Relaxed structures: F-43m ZnTe(110) on I4/mcm TlInTe2(110)

5 cells of ZnTe(110) on 3 of TlInTe2(110), with [1-12] along [001]; the film is strained by +4.7% and −4.5% in the plane and −0.4% along its normal. The learned potential PET-MAD placed the film on the substrate, for up to three pairs of terminations. DFT then relaxed up to 6 Å on each side of the interface, with the rest of the substrate held and the rest of the film rigid, and the same atoms of each slab alone.

The strained slab of F-43m ZnTe(110) alone (45 Te and 45 Zn atoms), relaxed in r2SCAN+rVV10:
90
Lattice="3.7156 6.2025 0 -17.3886 6.2025 0 0 0 30.72" pbc="T T F"
Te -3.091 2.559 6.612
Te 2.617 5.042 6.611
Te -5.082 6.28 6.61
Te -12.781 7.522 6.612
Te -7.073 10.001 6.611
Zn -0.988 1.285 7.355
Zn -2.98 5.004 7.356
Zn -10.679 6.245 7.356
Zn -4.971 8.726 7.354
Zn -12.67 9.967 7.355
Zn -4.381 2.086 8.853
Zn 1.327 4.568 8.853
Zn -6.372 5.808 8.853
Zn -14.071 7.05 8.855
Zn -8.364 9.53 8.853
Te 0.898 2.002 8.966
Te -6.801 3.24 8.966
Te -1.094 5.722 8.967
Te -8.793 6.964 8.966
Te -10.785 10.686 8.966
Zn -0.563 1.456 11.102
Te -2.973 2.608 11.06
Te -10.671 3.85 11.06
Te 2.734 5.09 11.061
Zn -2.555 5.177 11.103
Te -4.964 6.33 11.059
Zn -10.253 6.418 11.102
Te -12.663 7.572 11.061
Zn -4.546 8.899 11.102
Zn -12.245 10.141 11.102
Te 0.895 1.992 13.217
Zn -4.399 2.072 13.217
Te -6.803 3.233 13.217
Zn 1.308 4.553 13.217
Te -1.096 5.714 13.217
Zn -6.391 5.794 13.217
Zn -14.089 7.034 13.217
Te -8.795 6.954 13.217
Zn -8.382 9.515 13.217
Te -10.786 10.676 13.217
Zn -0.55 1.452 15.361
Te -2.954 2.612 15.361
Te -10.652 3.853 15.361
Te 2.753 5.093 15.361
Zn -2.542 5.174 15.361
Te -4.945 6.334 15.361
Zn -10.24 6.414 15.361
Te -12.644 7.574 15.361
Zn -4.533 8.895 15.361
Zn -12.232 10.136 15.361
Te 0.895 1.992 17.505
Zn -4.399 2.072 17.505
Te -6.803 3.233 17.505
Zn 1.308 4.553 17.505
Te -1.096 5.714 17.505
Zn -6.391 5.794 17.505
Zn -14.089 7.034 17.505
Te -8.795 6.954 17.505
Zn -8.382 9.515 17.505
Te -10.786 10.676 17.505
Zn -0.562 1.458 19.619
Zn -2.553 5.179 19.619
Zn -10.252 6.42 19.619
Zn -4.545 8.901 19.619
Zn -12.243 10.141 19.619
Te -2.97 2.611 19.66
Te -10.669 3.851 19.66
Te 2.737 5.092 19.66
Te -4.962 6.332 19.66
Te -12.66 7.573 19.66
Te 0.9 2.002 21.757
Te -6.798 3.242 21.757
Te -1.091 5.723 21.757
Te -8.79 6.964 21.757
Te -10.781 10.685 21.757
Zn -4.381 2.087 21.867
Zn 1.326 4.568 21.867
Zn -6.373 5.809 21.867
Zn -14.071 7.049 21.867
Zn -8.364 9.53 21.867
Zn -0.985 1.284 23.366
Zn -2.976 5.006 23.366
Zn -10.675 6.246 23.366
Zn -4.968 8.727 23.366
Zn -12.666 9.968 23.366
Te -3.09 2.56 24.11
Te 2.617 5.041 24.11
Te -5.082 6.282 24.11
Te -12.78 7.522 24.11
Te -7.073 10.003 24.11
